Relaxed structures from a DFT study of interstitial H near the interface of amorphous SiO2 on amorphous InGaZnO4 (model 2)

They can include metastable forms and reference structures, such as a clean host or a free molecule. Learned potentials proposed many of the starting structures, and made any amorphous part.

A periodic cell (Ga20HIn20O150Si35Zn20, net moment 1 μB), relaxed in r2SCAN:
246
Lattice="11 0 0 0 11 0 0 0 26.7144" pbc="T T T"
In 8.415 5.81 0.099
In 10.993 9.043 0.054
O 3.528 9.054 0.141
Zn 9.029 1.175 0.246
O 6.996 1.466 0.156
O 7.255 3.968 0.531
Zn 10.739 3.526 0.609
O 6.708 6.924 0.725
O 6.801 9.502 0.895
Zn 5.905 0.191 0.984
O 9.746 10.555 0.996
Ga 2.55 10.516 1.094
Zn 2.665 7.559 1.226
O 9.722 7.812 1.264
Zn 2.373 2.542 1.73
O 3.961 6.239 1.668
O 4.23 0.064 1.778
O 9.555 2.424 1.802
O 1.442 9.174 1.798
O 1.041 4.066 2.001
O 1.622 0.845 2.142
O 9.085 5.338 2.092
In 8.492 9.246 2.263
Zn 10.701 6.587 2.351
Zn 10.565 0.729 2.454
In 7.899 3.459 2.589
In 5.723 6.673 2.574
O 1.492 6.833 2.932
O 3.552 3.327 2.962
In 2.842 5.24 3.166
O 6.608 2.024 3.364
O 7.472 7.667 3.432
Ga 4.576 10.282 3.449
O 6.755 5.089 3.638
Ga 1.641 8.592 3.621
O 8.94 10.835 3.553
O 3.551 8.768 3.673
In 0.047 3.604 3.764
Ga 8.489 6.003 3.836
O 6.375 10.222 3.751
Zn 4.83 2.421 4.034
Zn 1.924 0.815 4.22
O 0.186 1.643 4.263
Ga 7.364 0.706 4.448
O 9.152 4.093 4.407
O 4.45 6.269 4.388
O 10.062 6.799 4.384
O 3.854 0.646 4.47
O 0.922 10.017 4.595
O 1.545 4.627 5.064
Zn 6.911 8.719 5.089
Zn 10.081 0.122 5.154
Ga 5.733 5.18 5.337
Ga 3.743 7.731 5.416
O 1.82 7.793 5.524
O 4.56 3.67 5.625
O 8.644 1.39 5.669
O 5.026 9.042 5.946
In 0.25 6.314 6.042
Ga 2.758 3.615 6.13
O 6.714 6.795 6.083
O 8.29 9.605 6.148
O 6.173 0.989 6.212
O 2.402 1.796 6.337
O 7.041 4.268 6.404
Ga 1.101 9.477 6.43
In 4.29 0.102 6.487
In 9.062 3.292 6.455
O 10.978 10.956 6.917
O 9.564 5.335 7.05
O 4.093 6.636 6.964
Zn 6.153 2.722 7.237
Zn 7.851 0.411 7.299
Ga 7.784 5.853 7.284
O 2.681 9.902 7.262
Ga 0.888 1.451 7.405
Zn 5.63 7.793 7.441
O 10.917 3.013 7.483
O 10.874 8.354 7.46
Ga 9.047 8.864 7.614
O 2.708 4.101 7.939
O 1.212 6.17 7.992
O 8.025 2.287 8.151
Ga 3.065 5.998 8.295
O 8.284 7.397 8.424
O 4.439 0.622 8.573
Zn 0.608 4.398 8.633
Zn 3.329 2.434 8.826
O 8.333 10.126 8.835
O 5.37 3.076 8.971
O 7.135 5.296 9.003
O 5.419 8.699 9.047
O 1.644 1.345 9.096
Ga 0.695 7.774 9.118
In 3.581 9.723 9.148
O 2.574 7.783 9.543
O 4.158 5.763 9.793
Ga 8.665 6.026 9.843
Ga 8.537 2.636 9.862
Ga 5.642 4.649 9.879
O 10.541 6.514 9.927
Zn 9.736 10.549 10.128
O 9.923 1.46 10.175
In 7.02 8.919 10.309
O 0.192 9.231 10.325
In 5.261 1.359 10.413
Ga 0.654 1.948 10.497
O 9.136 4.284 10.519
O 0.962 3.813 10.717
O 3.631 2.641 10.814
H 10.797 6.46 10.913
O 3.406 10.595 11.03
O 7.269 2.05 11.129
Ga 3.714 7.093 11.111
O 8.043 7.134 11.211
O 5.994 10.588 11.318
Ga 2.675 3.933 11.593
O 8.609 9.777 11.645
O 5.936 4.751 11.707
In 1.53 10.062 11.734
O 5.354 7.845 11.836
Zn 10.396 4.496 12.002
O 0.852 1.064 12.089
O 2.954 5.696 12.198
O 2.753 8.279 12.294
O 10.831 6.385 12.414
In 9.598 8.106 12.434
In 7.464 0.365 12.565
Zn 6.957 3.39 12.609
In 6.723 6.393 12.748
In 4.411 9.673 12.7
Zn 1.476 7.046 13.139
O 2.524 3.439 13.372
O 0.328 8.986 13.401
O 6.153 1.94 13.566
O 8.085 4.697 13.575
O 10.356 3.462 13.701
O 2.4 10.529 13.802
O 8.916 0.723 13.904
In 0.981 2.049 13.885
O 8.197 7.487 13.926
O 5.647 10.538 14.145
In 3.458 5.07 14.224
O 5.28 6.221 14.383
Si 1.14 9.868 14.537
Si 9.155 4.077 14.647
Si 5.594 1.036 14.791
O 0.133 0.067 15.017
O 2.136 6.52 15.042
Si 9.491 10.978 15.178
O 4.115 1.51 15.255
O 8.974 9.463 15.329
Si 8.15 8.091 15.43
O 8.325 3.014 15.535
O 4.016 8.22 15.606
O 1.63 2.495 15.73
Si 5.291 7.226 15.688
O 9.823 5.075 15.763
O 6.573 8.171 15.797
O 1.462 8.954 15.82
O 6.562 1.159 16.1
O 3.884 3.987 16.145
Si 2.513 7.757 16.052
Si 3.149 2.427 16.152
O 9.144 0.729 16.557
Si 7.963 1.827 16.564
O 8.807 7.252 16.623
O 5.116 6.21 16.939
Si 9.382 5.838 17.132
Si 4.66 4.74 17.423
O 2.553 7.468 17.627
O 3.162 1.976 17.686
O 5.921 3.881 17.87
O 8.251 5.024 17.945
O 7.948 2.379 18.077
O 10.563 6.16 18.184
O 0.746 0.791 18.402
Si 7.391 3.808 18.56
O 3.641 4.838 18.645
Si 2.01 1.781 18.797
Si 2.578 7.912 19.188
O 1.388 3.195 19.268
O 9.861 9.779 19.252
O 2.993 9.454 19.429
Si 10.855 0.052 19.558
Si 10.861 6.552 19.738
O 1.131 7.541 19.779
O 2.886 1.081 19.969
O 3.649 7.045 20.011
Si 3.803 5.454 20.146
O 7.363 3.86 20.164
O 9.937 1.143 20.35
O 9.69 7.434 20.447
O 0.135 5.157 20.534
Si 2.562 10.596 20.512
Si 9.289 8.998 20.606
O 0.964 10.492 20.611
Si 1.264 3.994 20.673
O 5.266 5.25 20.721
O 2.666 4.736 21.031
O 7.698 9.062 20.962
Si 6.485 4.455 21.393
Si 9.396 0.603 21.791
O 0.997 2.863 21.793
O 9.826 9.991 21.831
O 7.773 0.554 21.878
O 3.199 10.47 21.961
Si 7.242 10.03 22.217
O 5.846 3.255 22.256
O 7.333 5.481 22.269
O 5.652 9.889 22.312
O 10.038 1.528 22.942
Si 4.396 10.613 23.015
Si 0.463 2.27 23.191
O 4.864 1.11 23.385
O 9.623 5.008 23.399
O 8.806 7.424 23.358
Si 8.262 5.896 23.527
Si 5.297 2.637 23.625
O 7.85 9.759 23.702
O 1.385 1.222 24.032
O 3.945 3.373 24.19
O 0.471 3.491 24.23
O 0.948 6.016 24.27
Si 8.873 8.686 24.376
O 3.875 9.915 24.363
Si 10.781 4.91 24.498
O 6.458 2.83 24.752
O 3.227 7.349 24.801
O 10.315 9.185 24.825
O 7.567 5.653 24.933
Si 2.058 6.384 25.39
O 5.589 8.347 25.437
Si 4.003 8.665 25.368
Si 1.211 1.272 25.661
Si 3.464 3.534 25.725
O 8.162 8.21 25.78
O 2.747 4.967 25.917
O 10.241 4.924 26.047
O 10.792 1.841 26.196
O 2.389 2.364 26.254
O 1.537 10.809 26.257
Si 6.378 2.927 26.376
Si 6.74 8.273 26.539
O 1.302 7.164 26.584
O 4.769 3.196 26.671

A periodic cell (Ga20HIn20O150Si35Zn20, charge -1), relaxed in r2SCAN:
246
Lattice="11 0 0 0 11 0 0 0 26.7144" pbc="T T T"
O 6.968 1.448 0.134
In 8.376 5.801 0.107
In 10.977 9.024 0.076
O 3.486 9.059 0.136
Zn 9.002 1.132 0.225
O 7.213 3.958 0.53
Zn 10.679 3.505 0.617
O 6.684 6.936 0.754
O 6.787 9.511 0.928
O 9.726 10.526 0.994
Zn 5.918 0.225 1.093
Ga 2.527 10.522 1.111
Zn 2.651 7.564 1.246
O 9.702 7.781 1.283
Zn 2.306 2.548 1.723
O 3.95 6.239 1.678
O 4.213 0.031 1.809
O 9.49 2.384 1.76
O 1.417 9.175 1.809
O 0.973 4.065 2.01
O 9.05 5.307 2.083
O 1.604 0.843 2.155
Zn 10.692 6.534 2.346
In 8.468 9.199 2.288
Zn 10.535 0.718 2.443
In 7.855 3.41 2.575
In 5.697 6.657 2.611
O 3.536 3.328 2.899
O 1.476 6.829 2.915
In 2.828 5.237 3.178
O 6.567 1.928 3.299
O 7.447 7.614 3.485
Ga 4.53 10.233 3.478
O 8.904 10.796 3.535
O 6.722 5.043 3.642
Ga 1.611 8.585 3.638
O 3.514 8.724 3.689
In 0.038 3.614 3.812
Ga 8.468 5.952 3.83
O 6.33 10.148 3.778
Zn 4.786 2.366 3.975
O 0.113 1.631 4.21
Zn 1.885 0.834 4.29
Ga 7.318 0.631 4.44
O 9.098 4.043 4.373
O 4.413 6.245 4.418
O 10.062 6.699 4.384
O 3.839 0.609 4.495
O 0.887 10.021 4.605
O 1.539 4.639 5.028
Zn 10.056 0.087 5.138
Zn 6.823 8.635 5.175
Ga 5.697 5.117 5.34
O 4.544 3.614 5.521
Ga 3.676 7.678 5.485
O 1.758 7.795 5.507
O 8.595 1.324 5.631
O 4.979 8.975 5.987
Ga 2.757 3.603 6.084
In 0.244 6.354 6.089
O 8.278 9.538 6.093
O 6.163 0.947 6.237
O 2.289 1.798 6.217
O 6.57 6.698 6.182
In 8.972 3.23 6.38
O 6.996 4.197 6.424
In 4.296 0.046 6.513
Ga 1.05 9.498 6.458
O 10.946 10.987 6.918
O 9.517 5.313 7.042
O 3.857 6.633 7.048
Zn 7.856 0.365 7.301
Zn 6.137 2.65 7.324
O 10.857 3.046 7.305
Ga 7.709 5.773 7.342
O 2.65 9.895 7.255
Ga 0.845 1.508 7.393
O 10.839 8.321 7.409
Zn 5.427 7.654 7.591
Ga 9.011 8.807 7.578
O 2.865 4.077 7.825
O 8.045 2.254 8.123
O 1.04 6.091 8.103
O 8.187 7.364 8.364
Zn 10.894 4.557 8.518
Ga 2.957 5.856 8.496
O 4.361 0.676 8.556
O 8.364 10.099 8.781
Zn 3.304 2.514 8.868
O 5.431 8.861 9.011
O 1.579 1.519 9.077
O 5.424 3.093 9.053
O 7.339 5.122 9.097
Ga 0.687 7.803 9.185
In 3.508 9.739 9.163
O 2.584 7.728 9.531
O 4.522 6.032 9.664
Ga 8.607 2.729 9.798
Ga 8.77 6.183 9.824
Ga 5.742 4.678 9.941
H 2.332 4.929 10.037
O 0.556 9.579 9.964
Zn 9.85 10.521 9.99
O 9.616 4.377 10.114
O 9.901 1.459 10.153
O 10.352 7.109 10.223
In 7 8.954 10.348
In 5.216 1.362 10.452
Ga 0.631 1.882 10.582
O 3.61 2.609 10.823
O 3.519 10.629 11.041
O 7.383 2.243 11.12
Ga 3.814 7.129 11.082
O 7.929 7.112 11.193
O 6.137 10.7 11.313
O 0.911 3.47 11.473
Ga 2.721 4.069 11.476
O 8.747 9.738 11.518
In 1.601 10.038 11.727
O 5.919 4.784 11.783
O 5.407 7.955 11.853
Zn 10.499 4.683 11.991
O 0.799 0.901 12.124
O 3.107 5.793 12.23
O 2.792 8.297 12.229
In 9.696 7.973 12.273
In 7.724 0.474 12.387
Zn 6.906 3.418 12.71
O 10.828 6.329 12.837
In 6.742 6.455 12.797
In 4.425 9.702 12.765
Zn 1.554 7.033 13.116
O 2.868 3.461 13.304
O 0.369 9.03 13.305
O 6.248 1.828 13.51
In 1.08 2.328 13.604
O 8.067 4.778 13.577
O 10.285 3.478 13.683
O 2.515 10.449 13.806
O 9.007 0.737 13.873
O 8.212 7.626 13.873
In 3.607 5.108 14.192
O 5.637 10.462 14.219
O 5.365 6.286 14.435
Si 1.187 9.862 14.488
Si 9.14 4.114 14.635
Si 5.665 0.978 14.771
O 0.216 0.038 15.031
O 2.261 6.5 15.041
Si 9.593 0.021 15.161
O 4.212 1.538 15.233
Si 8.208 8.157 15.402
O 8.996 9.545 15.404
O 1.675 2.528 15.527
O 8.219 3.081 15.484
O 4.073 8.252 15.685
O 9.833 5.028 15.806
Si 5.354 7.268 15.754
O 1.476 8.898 15.755
O 6.647 8.188 15.867
Si 3.164 2.446 16.035
Si 2.557 7.751 16.042
O 6.634 1.113 16.084
O 3.921 4 16.126
O 9.254 0.859 16.5
Si 8 1.865 16.518
O 8.895 7.27 16.555
O 5.152 6.215 16.976
Si 9.383 5.854 17.121
Si 4.668 4.738 17.413
O 3.075 1.994 17.577
O 2.538 7.469 17.627
O 5.911 3.869 17.896
O 8.21 5.094 17.945
O 7.989 2.425 18.039
O 10.548 6.153 18.207
O 0.707 0.796 18.377
Si 7.399 3.832 18.539
O 3.631 4.831 18.628
Si 1.981 1.789 18.726
Si 2.57 7.905 19.181
O 1.365 3.19 19.252
O 9.854 9.776 19.262
O 2.989 9.446 19.431
Si 10.838 0.062 19.544
Si 10.858 6.549 19.749
O 1.126 7.542 19.791
O 2.889 1.084 19.878
O 3.638 7.035 20.011
Si 3.798 5.442 20.126
O 7.376 3.862 20.154
O 9.914 1.144 20.345
O 9.693 7.432 20.474
Si 2.561 10.621 20.473
O 0.139 5.155 20.55
Si 9.291 8.996 20.616
O 0.963 10.527 20.597
Si 1.262 3.983 20.659
O 5.261 5.24 20.706
O 2.67 4.713 21.017
O 7.699 9.056 20.977
Si 6.479 4.442 21.374
Si 9.386 0.603 21.787
O 0.998 2.852 21.786
O 9.825 9.995 21.839
O 7.763 0.55 21.887
O 3.207 10.533 21.924
O 5.832 3.24 22.24
Si 7.235 10.025 22.227
O 7.31 5.465 22.278
O 5.645 9.881 22.318
O 10.024 1.535 22.936
Si 4.385 10.614 23.004
Si 0.454 2.269 23.182
O 4.868 1.099 23.407
O 9.598 5.005 23.411
O 8.771 7.417 23.374
Si 8.233 5.887 23.535
Si 5.287 2.635 23.616
O 7.841 9.759 23.715
O 1.366 1.215 24.027
O 3.929 3.365 24.179
O 0.458 3.491 24.222
O 0.925 6.013 24.287
O 3.838 9.892 24.33
Si 8.849 8.676 24.394
Si 10.759 4.903 24.506
O 6.448 2.842 24.74
O 3.213 7.339 24.813
O 10.297 9.156 24.844
O 7.534 5.649 24.941
Si 2.043 6.375 25.402
Si 3.975 8.669 25.369
O 5.564 8.367 25.462
Si 1.185 1.264 25.656
Si 3.442 3.519 25.715
O 8.13 8.21 25.799
O 2.736 4.957 25.917
O 10.21 4.912 26.051
O 10.761 1.828 26.181
O 2.357 2.363 26.244
O 1.517 10.809 26.263
Si 6.354 2.911 26.365
O 1.288 7.15 26.6
Si 6.713 8.287 26.568
O 4.745 3.168 26.655

A periodic cell (Ga20HIn20O150Si35Zn20, charge -1), relaxed in r2SCAN:
246
Lattice="11 0 0 0 11 0 0 0 26.7144" pbc="T T T"
O 6.972 1.412 0.11
In 8.39 5.74 0.086
In 0.015 9.017 0.062
O 3.55 9.034 0.127
Zn 9.013 1.125 0.181
O 7.231 3.925 0.538
Zn 10.707 3.498 0.722
O 6.719 6.896 0.725
O 6.827 9.469 0.909
Zn 5.925 0.158 1.018
O 9.752 10.523 0.967
Ga 2.578 10.503 1.059
Zn 2.691 7.557 1.243
O 9.776 7.788 1.294
O 9.46 2.341 1.719
O 3.989 6.237 1.682
O 4.247 0.012 1.792
Zn 2.309 2.58 1.773
O 1.471 9.174 1.791
O 1.639 0.836 2.062
O 9.069 5.313 2.059
O 0.948 4.034 2.175
Zn 10.743 6.47 2.308
In 8.533 9.204 2.266
Zn 10.534 0.745 2.397
In 7.92 3.422 2.603
In 5.749 6.663 2.587
O 3.584 3.341 2.916
O 1.512 6.826 2.905
In 2.873 5.25 3.198
O 6.595 1.998 3.362
O 7.493 7.643 3.445
Ga 4.564 10.253 3.478
O 8.92 10.822 3.526
O 6.774 5.074 3.644
Ga 1.624 8.563 3.617
O 3.53 8.751 3.693
Ga 8.523 5.97 3.813
O 6.359 10.196 3.766
Zn 4.815 2.41 4.021
Zn 1.922 0.704 4.083
O 0.199 1.546 4.15
In 0.173 3.573 4.134
Ga 7.356 0.671 4.435
O 9.164 4.071 4.364
O 4.48 6.296 4.407
O 10.098 6.759 4.353
O 3.826 0.634 4.46
O 0.897 9.983 4.58
Zn 10.06 0.113 5.128
O 1.733 4.726 5.056
Zn 6.885 8.696 5.108
Ga 5.765 5.196 5.332
Ga 3.728 7.74 5.446
O 1.801 7.804 5.534
O 8.61 1.379 5.649
O 4.615 3.686 5.605
O 5.007 9.062 5.959
In 0.186 6.465 6.107
O 6.674 6.795 6.12
O 8.298 9.603 6.088
Ga 2.847 3.675 6.168
O 6.148 1.011 6.261
O 2.575 1.835 6.412
In 8.995 3.313 6.418
O 7.041 4.286 6.426
Ga 1.081 9.507 6.444
In 4.245 0.167 6.525
O 0.102 3.096 6.584
O 0.002 0.022 6.873
O 9.534 5.375 7.012
O 4.011 6.674 7.01
Ga 0.913 1.549 7.246
Zn 7.847 0.462 7.308
Zn 6.15 2.745 7.271
Ga 7.76 5.875 7.343
O 2.668 9.909 7.263
O 10.823 8.377 7.417
Zn 5.581 7.8 7.471
Ga 8.998 8.879 7.59
O 2.633 4.185 7.944
O 1.077 6.2 8.075
O 8.101 2.356 8.163
Zn 0.477 4.335 8.26
Ga 2.97 6.077 8.371
O 8.188 7.45 8.415
O 4.357 0.637 8.62
O 8.344 10.19 8.776
Zn 3.272 2.502 8.868
O 1.464 1.643 9.008
O 5.324 3.117 8.958
O 7.183 5.267 9.048
H 10.436 3.541 9.094
O 5.399 8.745 9.055
Ga 0.595 7.804 9.22
In 3.524 9.701 9.166
O 2.535 7.745 9.539
O 4.166 5.795 9.804
Ga 8.581 2.795 9.895
Ga 5.642 4.668 9.915
Ga 8.682 6.094 9.939
O 0.453 9.565 10.017
Zn 9.801 10.597 10.036
O 10.308 7.012 10.256
In 7.023 8.947 10.297
In 5.239 1.348 10.429
O 9.816 1.496 10.38
Ga 0.54 2.116 10.522
O 3.647 2.645 10.83
O 8.985 4.408 10.787
O 3.45 10.592 11.041
O 7.223 2.12 11.065
O 0.989 3.813 11.125
Ga 3.688 7.073 11.157
O 7.848 7.164 11.215
O 6.053 10.602 11.322
O 8.707 9.744 11.523
Ga 2.729 3.88 11.738
In 1.526 10.147 11.719
O 5.877 4.755 11.756
O 5.273 7.857 11.893
Zn 10.467 4.688 12.047
O 0.922 1.137 12.064
O 2.982 5.678 12.266
In 9.64 7.967 12.27
O 2.67 8.272 12.263
In 7.617 0.418 12.412
Zn 6.966 3.41 12.624
In 4.381 9.66 12.734
In 6.688 6.41 12.796
O 10.746 6.347 12.938
Zn 1.46 7.033 13.153
O 0.276 9.12 13.276
O 6.224 1.861 13.522
O 2.711 3.385 13.514
O 10.3 3.429 13.716
O 8.015 4.726 13.671
O 2.432 10.513 13.789
O 8.912 0.66 13.906
In 0.971 2.124 13.867
O 8.146 7.593 13.871
O 5.581 10.481 14.181
In 3.509 5.107 14.278
O 5.293 6.265 14.444
Si 1.125 9.879 14.467
Si 9.137 4.069 14.668
Si 5.628 0.989 14.76
O 0.16 0.087 15.008
O 2.185 6.51 15.086
Si 9.523 10.955 15.183
O 4.179 1.541 15.251
Si 8.162 8.098 15.403
O 9.042 9.44 15.419
O 8.284 3.01 15.55
O 1.642 2.458 15.738
Si 5.302 7.279 15.74
O 4.02 8.266 15.653
O 1.421 8.922 15.732
O 9.858 4.996 15.817
O 6.594 8.205 15.842
Si 2.509 7.781 16.049
O 6.593 1.089 16.08
Si 3.174 2.429 16.122
O 3.894 4.004 16.168
O 9.185 0.744 16.549
Si 7.967 1.799 16.554
O 8.779 7.176 16.566
O 5.102 6.248 16.983
Si 9.396 5.811 17.134
Si 4.672 4.759 17.433
O 2.513 7.526 17.634
O 3.185 1.984 17.669
O 5.945 3.909 17.858
O 8.305 4.995 18.006
O 7.925 2.341 18.078
O 10.571 6.204 18.181
O 0.762 0.807 18.407
Si 7.403 3.782 18.557
O 3.663 4.832 18.668
Si 2.035 1.798 18.777
Si 2.577 7.932 19.196
O 1.41 3.208 19.265
O 9.89 9.788 19.259
O 2.993 9.471 19.447
Si 10.869 0.074 19.559
Si 10.868 6.562 19.738
O 1.145 7.543 19.817
O 2.908 1.102 19.96
O 3.665 7.062 19.998
O 7.334 3.817 20.164
Si 3.813 5.471 20.156
O 9.933 1.153 20.349
O 0.133 5.158 20.525
O 9.701 7.443 20.457
Si 2.573 10.626 20.515
Si 9.309 9.008 20.607
O 0.975 10.536 20.63
Si 1.274 4.005 20.668
O 5.269 5.272 20.756
O 2.664 4.764 21.038
O 7.716 9.072 20.961
Si 6.479 4.434 21.392
Si 9.408 0.61 21.795
O 1.01 2.872 21.791
O 9.84 9.999 21.837
O 7.786 0.555 21.904
O 3.219 10.496 21.96
Si 7.262 10.025 22.227
O 5.821 3.242 22.255
O 7.365 5.435 22.264
O 5.672 9.886 22.315
O 10.052 1.539 22.941
Si 4.413 10.603 23.019
Si 0.485 2.268 23.188
O 4.878 1.092 23.418
O 9.637 4.977 23.438
O 8.812 7.394 23.358
Si 8.274 5.864 23.528
Si 5.291 2.63 23.632
O 7.87 9.732 23.708
O 1.394 1.208 24.024
O 3.934 3.358 24.194
O 0.505 3.479 24.239
O 0.952 5.997 24.303
O 3.887 9.872 24.345
Si 8.891 8.653 24.38
Si 10.796 4.879 24.538
O 6.458 2.838 24.747
O 3.252 7.311 24.808
O 10.336 9.142 24.825
O 7.553 5.629 24.923
Si 2.077 6.36 25.409
O 5.615 8.328 25.437
Si 4.027 8.634 25.361
Si 1.209 1.255 25.657
Si 3.457 3.503 25.733
O 8.184 8.178 25.787
O 2.758 4.944 25.943
O 10.254 4.877 26.084
O 10.794 1.822 26.196
O 1.552 10.782 26.224
O 2.375 2.35 26.256
Si 6.366 2.886 26.374
Si 6.763 8.248 26.546
O 1.329 7.145 26.601
O 4.76 3.149 26.668

A periodic cell (Ga20HIn20O150Si35Zn20, charge -1), relaxed in r2SCAN:
246
Lattice="11 0 0 0 11 0 0 0 26.7144" pbc="T T T"
O 6.979 1.443 0.14
In 8.398 5.791 0.108
In 10.989 9.028 0.077
O 3.511 9.055 0.148
Zn 9.017 1.147 0.231
O 7.24 3.949 0.524
Zn 10.706 3.512 0.634
O 6.694 6.916 0.73
O 6.798 9.497 0.901
Zn 5.913 0.196 1.049
O 9.736 10.537 0.992
Ga 2.533 10.524 1.112
Zn 2.652 7.566 1.251
O 9.71 7.79 1.279
O 3.945 6.23 1.665
O 4.215 0.06 1.791
O 9.51 2.389 1.769
Zn 2.332 2.547 1.753
O 1.426 9.18 1.813
O 0.997 4.066 2.03
O 9.063 5.309 2.091
O 1.606 0.847 2.155
In 8.481 9.227 2.272
Zn 10.684 6.564 2.379
Zn 10.549 0.731 2.459
In 7.879 3.421 2.586
In 5.7 6.652 2.58
O 3.554 3.342 2.926
O 1.482 6.842 2.919
In 2.825 5.247 3.187
O 6.591 1.97 3.342
O 7.455 7.632 3.432
Ga 4.549 10.261 3.459
O 6.728 5.049 3.619
O 8.943 10.804 3.554
Ga 1.639 8.589 3.653
O 3.544 8.741 3.66
O 6.357 10.193 3.716
In 0.053 3.648 3.838
Ga 8.461 5.968 3.838
Zn 4.808 2.393 4.008
O 0.15 1.66 4.236
Zn 1.902 0.834 4.29
O 9.114 4.057 4.403
O 4.422 6.25 4.392
O 10.059 6.693 4.39
O 3.85 0.63 4.481
Ga 7.347 0.653 4.453
O 0.922 10.023 4.618
O 1.544 4.662 5.066
Zn 6.853 8.671 5.083
Zn 10.094 0.121 5.159
Ga 5.709 5.133 5.319
Ga 3.728 7.697 5.459
O 1.831 7.766 5.521
O 8.629 1.358 5.641
O 4.545 3.644 5.569
O 5.014 9.012 5.933
O 6.656 6.707 6.044
Ga 2.752 3.635 6.123
O 8.178 9.616 6.118
O 6.169 0.966 6.215
In 0.199 6.433 6.162
O 2.336 1.822 6.256
In 9.027 3.252 6.422
O 7.018 4.202 6.404
In 4.295 0.073 6.499
Ga 1.05 9.48 6.476
O 10.974 0.004 6.943
O 4.057 6.645 7.022
O 9.531 5.326 7.127
O 10.732 8.305 7.129
O 2.667 9.914 7.232
Zn 7.875 0.37 7.29
Zn 6.159 2.66 7.288
Ga 7.697 5.78 7.298
Ga 0.889 1.509 7.419
O 10.887 3.051 7.419
Zn 5.624 7.783 7.483
Ga 9.005 8.797 7.529
O 2.788 4.143 7.878
O 8.055 2.26 8.13
O 1.088 6.176 8.267
O 8.025 7.419 8.289
Ga 3.01 5.981 8.359
O 4.391 0.663 8.56
Zn 0.002 4.561 8.645
O 8.454 10.109 8.774
Zn 3.341 2.547 8.864
O 5.407 3.032 9.017
O 5.485 8.887 8.978
O 1.668 1.466 9.09
O 7.172 5.203 9.056
In 3.543 9.765 9.149
O 2.825 7.806 9.496
Ga 0.861 7.57 9.742
Ga 8.636 2.7 9.8
O 4.144 5.681 9.84
Ga 8.624 6.198 9.797
Ga 5.646 4.607 9.94
Zn 9.964 10.483 9.959
O 9.505 4.418 10.131
O 10.056 7.332 10.1
O 0.656 9.504 10.06
O 9.972 1.469 10.16
In 7.084 8.982 10.25
In 5.217 1.311 10.454
Ga 0.689 2.016 10.523
O 3.68 2.674 10.852
O 1.04 3.821 10.874
H 1.284 6.643 10.992
O 7.389 2.197 11.098
Ga 3.725 7.103 11.113
O 3.558 10.667 11.063
O 7.801 7.127 11.185
O 6.15 10.639 11.319
O 8.783 9.771 11.498
Ga 2.75 3.963 11.67
O 5.914 4.727 11.765
O 5.318 7.874 11.842
In 1.633 10.164 11.774
Zn 10.566 4.685 11.913
O 0.901 1.119 12.101
In 9.605 7.959 12.236
O 3.079 5.707 12.287
O 2.77 8.322 12.298
In 7.738 0.456 12.35
Zn 6.927 3.387 12.69
In 4.465 9.651 12.729
In 6.652 6.418 12.782
O 10.688 6.307 12.87
Zn 1.435 7.048 13.006
O 0.307 9.059 13.294
O 2.58 3.447 13.442
O 6.202 1.804 13.462
O 10.333 3.463 13.616
O 8.065 4.745 13.562
O 8.115 7.614 13.839
O 2.414 10.543 13.821
O 8.957 0.744 13.889
In 0.965 2.111 13.89
O 5.561 10.457 14.246
In 3.448 5.113 14.289
O 5.285 6.236 14.451
Si 1.12 9.862 14.483
Si 9.175 4.105 14.584
Si 5.622 0.986 14.745
O 0.148 0.072 15.011
O 2.133 6.524 15.061
O 4.178 1.58 15.218
Si 9.513 10.992 15.166
Si 8.146 8.122 15.37
O 8.958 9.504 15.367
O 8.303 3.043 15.457
O 4.01 8.24 15.649
O 1.642 2.473 15.747
Si 5.291 7.256 15.741
O 9.867 5.014 15.764
O 1.425 8.941 15.77
O 6.592 8.169 15.855
O 6.597 1.159 16.05
Si 2.492 7.771 16.04
Si 3.174 2.427 16.13
O 3.871 4.008 16.171
O 9.184 0.794 16.525
Si 7.98 1.865 16.504
O 8.858 7.233 16.502
O 5.089 6.242 16.996
Si 9.397 5.838 17.078
Si 4.646 4.759 17.441
O 2.509 7.496 17.626
O 3.188 1.957 17.668
O 5.912 3.9 17.872
O 8.237 5.072 17.913
O 7.96 2.425 18.022
O 10.552 6.176 18.165
O 0.759 0.789 18.403
Si 7.395 3.842 18.524
O 3.631 4.828 18.67
Si 2.034 1.776 18.777
Si 2.559 7.915 19.184
O 1.41 3.188 19.26
O 9.876 9.777 19.255
O 2.976 9.455 19.436
Si 10.861 0.059 19.555
Si 10.848 6.547 19.719
O 1.12 7.534 19.795
O 2.902 1.081 19.961
O 3.637 7.052 20.007
O 7.359 3.886 20.135
Si 3.791 5.462 20.159
O 9.927 1.142 20.342
O 9.68 7.428 20.441
O 0.12 5.143 20.506
Si 2.562 10.604 20.514
Si 9.293 8.995 20.602
O 0.964 10.52 20.628
Si 1.26 3.991 20.66
O 5.251 5.261 20.747
O 2.647 4.749 21.043
O 7.701 9.061 20.962
Si 6.485 4.456 21.378
Si 9.396 0.6 21.786
O 0.99 2.86 21.783
O 9.826 9.988 21.83
O 7.773 0.55 21.884
O 3.205 10.468 21.96
O 5.854 3.247 22.243
Si 7.247 10.024 22.223
O 7.338 5.471 22.267
O 5.657 9.88 22.323
O 10.036 1.528 22.936
Si 4.399 10.609 23.018
Si 0.463 2.268 23.185
O 4.864 1.109 23.375
O 9.622 5 23.406
O 8.8 7.415 23.363
Si 8.259 5.886 23.53
Si 5.298 2.636 23.614
O 7.858 9.752 23.707
O 1.379 1.217 24.028
O 3.945 3.37 24.181
O 0.475 3.49 24.223
O 0.939 6.014 24.283
Si 8.871 8.673 24.387
O 3.874 9.917 24.367
Si 10.777 4.901 24.509
O 6.458 2.825 24.741
O 3.216 7.355 24.803
O 10.314 9.162 24.841
O 7.561 5.642 24.934
Si 2.055 6.384 25.398
O 5.577 8.344 25.447
Si 3.992 8.668 25.379
Si 1.203 1.271 25.66
Si 3.458 3.527 25.718
O 8.15 8.198 25.785
O 2.752 4.965 25.911
O 10.23 4.908 26.053
O 10.78 1.837 26.186
O 2.374 2.369 26.246
O 1.533 10.812 26.261
Si 6.369 2.906 26.367
Si 6.73 8.268 26.548
O 1.299 7.158 26.594
O 4.762 3.178 26.657
